Relaxed point defects in Li2CdSiO4 (I-42m)

Each is one defect in a periodic cell, named by the atoms that it adds and removes. Nearby atoms may have rearranged, and its site needn't be the most stable one. Unless it was free, the lattice is the bulk crystal's, which may come from another functional.

One interstitial H atom (Cd12HLi24O48Si12, charge +1), loosely relaxed in r2SCAN:
97
Lattice="4.6725 4.6725 7.8575 4.6725 4.6725 -7.8575 -7.0087 7.0087 -3.9287" pbc="T T T"
O 0.896 8.462 -8.859
O -0.988 10.368 -8.776
Cd 2.286 7.045 -7.89
Si -0.026 9.382 -7.861
O -0.942 8.421 -6.898
O 0.936 10.292 -6.892
O -0.902 13.113 -6.82
H 5.182 5.248 -5.969
Li 2.343 4.658 -5.876
Li 0.01 7.016 -5.905
Li -2.319 9.28 -5.873
Li 2.326 9.361 -5.879
Li 0.046 11.673 -5.875
Li 4.59 7.191 -5.831
O 3.356 6.031 -4.859
O -1.407 6.085 -4.931
O -3.314 7.914 -4.881
O 1.435 7.915 -4.915
O -1.402 10.733 -4.913
O 3.291 10.753 -4.89
O 1.426 12.621 -4.916
Cd -0.011 4.684 -3.97
Cd -0.036 13.977 -4.009
Si 2.32 2.319 -3.897
Si -2.335 6.992 -3.936
Si 2.366 6.984 -3.935
Si 7.017 7.016 -3.912
Cd 0.025 9.329 -3.926
Cd 4.676 9.372 -3.875
Si -2.331 11.672 -3.933
Si 2.349 11.691 -3.93
Cd 4.644 4.653 -3.58
O -3.258 6.045 -2.969
O 1.412 6.052 -2.982
O -1.401 7.94 -2.982
O 3.282 7.937 -2.963
O -3.271 10.742 -2.958
O 1.407 10.75 -2.971
O -1.4 12.611 -2.967
O 3.262 12.641 -2.951
O 3.217 3.217 -2.847
Li -0.025 2.335 -2.008
Li -2.326 4.669 -1.974
Li 0.015 7.005 -1.981
Li -2.334 9.328 -1.97
Li 2.344 9.34 -1.968
Li 7.002 9.364 -2.001
Li 0.016 11.687 -1.968
Li 4.664 11.704 -1.971
Li 2.268 4.685 -1.945
Li -4.522 6.939 -1.906
Li 4.667 7.051 -1.945
Li 2.313 14.03 -1.94
O 0.896 3.695 -0.952
O -0.929 5.613 -0.989
O 3.738 5.59 -0.989
O -3.747 8.399 -0.957
O 0.953 8.393 -0.981
O 5.622 8.433 -0.991
O -0.922 10.262 -1.002
O 3.753 10.288 -0.98
O 0.939 13.089 -0.936
Cd 2.397 2.401 -0.132
Si 9.257 9.267 -0.088
Cd -2.33 11.669 -0.081
Si -0.02 4.676 -0.004
Cd -2.311 7.007 0.022
Cd 2.348 7.007 0.022
Si 0.014 9.336 -0.023
Si 4.689 9.356 -0.008
Cd 2.348 11.673 -0.02
O 8.366 8.372 0.92
O 0.944 10.278 0.945
O 0.855 0.863 1.016
O -0.984 3.759 0.954
O 0.937 5.592 0.957
O -0.919 8.408 0.958
O 3.76 8.411 0.959
O -3.715 10.3 0.958
O 5.628 10.286 0.966
Li -2.318 9.332 1.928
Li 2.34 9.348 1.937
Li -0.001 11.656 1.921
Li 2.326 4.666 1.969
Li 0.01 7.004 1.955
Li 4.69 7.017 1.964
O 3.269 6.077 2.938
O 1.408 7.947 2.93
O -1.386 10.752 2.947
O 1.385 3.265 2.981
O 6.086 7.947 2.989
Si 2.342 7.019 3.908
Cd 0.012 9.318 3.917
O 6.039 6.04 4.895
O 1.408 6.102 4.898
O 3.274 7.959 4.875
O 3.73 5.634 6.88

One interstitial H atom (Cd12HLi24O48Si12, charge -1), loosely relaxed in r2SCAN:
97
Lattice="4.6725 4.6725 7.8575 4.6725 4.6725 -7.8575 -7.0087 7.0087 -3.9287" pbc="T T T"
Si -2.31 11.691 -11.643
O -0.828 10.237 -8.891
O 0.971 8.362 -8.835
Cd -2.344 11.664 -8.187
Si 0.047 9.316 -7.878
Cd 2.351 6.988 -7.844
O -0.958 13.051 -7.021
O -0.926 8.423 -6.904
O 0.973 10.235 -6.893
O 3.919 3.919 -6.488
Li -0.035 11.667 -5.978
Li 2.293 4.694 -5.893
Li 0.006 7 -5.936
Li 4.669 7.074 -5.925
Li 2.391 9.329 -5.885
Li -2.328 9.406 -5.945
O 1.443 12.417 -5.028
O -1.384 6.09 -4.936
O 3.228 6.167 -4.943
O -3.243 7.978 -4.928
O 1.361 7.967 -4.925
O -1.412 10.771 -4.914
O 3.367 10.636 -4.825
H 1.004 15.005 -4.733
Si -2.312 7.032 -3.962
Cd -0.006 9.378 -3.992
Si 2.358 11.604 -3.966
Si 2.336 2.356 -3.945
Cd -0.018 4.679 -3.929
Si 2.293 7.045 -3.944
Cd -0.03 13.963 -3.92
Cd 4.747 9.279 -3.748
O 3.3 3.317 -3.036
O -3.219 6.075 -2.993
O 1.365 6.09 -2.985
O -1.378 7.973 -2.999
O 1.39 10.721 -2.97
O 3.248 12.587 -2.992
O -5.981 8.032 -2.929
O 3.201 7.951 -2.934
Li 2.367 4.7 -2.022
Li 4.647 6.942 -2.036
Li -4.599 7.006 -2.005
Li -0.017 7.046 -1.965
Li -2.308 9.348 -1.967
Li 0.018 11.661 -1.97
Li 4.657 11.668 -1.959
Li 2.356 13.968 -1.961
Li 0.025 2.339 -1.916
Li -2.312 4.692 -1.944
Li 7.081 9.225 -1.852
Li 2.29 9.363 -1.949
O 5.418 8.424 -1.103
O 0.962 3.794 -1.002
O 3.726 5.612 -0.966
O -0.937 5.663 -0.961
O -3.703 8.389 -1.027
O 0.914 13.069 -0.976
O 0.914 8.423 -0.933
O -0.926 10.289 -0.948
O 3.648 10.34 -0.947
Si -4.666 9.333 -0.091
Si 4.604 9.351 -0.052
Cd 2.359 2.38 -0.016
Si 0.013 4.71 -0.023
Si 4.668 4.685 -0.008
Cd 2.336 7.024 -0.033
Si -0.015 9.355 0.045
Cd -2.345 7.046 0.1
Cd 2.29 11.709 0.075
O -3.711 10.288 0.82
O -0.924 3.761 0.922
O 5.587 10.25 0.914
O 3.756 3.758 0.983
O 0.952 5.636 0.952
O 5.613 5.623 0.963
O -0.938 8.432 1.033
O 3.698 8.426 0.964
O 0.912 10.292 1.019
Li 2.329 4.704 1.97
Li 0.019 6.986 2.015
Li 4.65 7.038 1.951
Li 2.316 9.339 1.988
Li -0.024 11.695 2.026
Li -2.432 9.386 2.071
O 1.395 3.289 2.907
O 3.281 6.097 2.969
O 1.407 7.939 3.02
O 6.041 7.943 2.954
O -1.347 10.772 3.098
Cd 4.694 4.705 3.918
Si 2.356 7.005 3.975
Cd 0.005 9.33 3.99
O 6.091 6.099 4.913
O 3.302 7.95 4.927
O 1.465 6.062 4.973
O 3.798 5.637 7
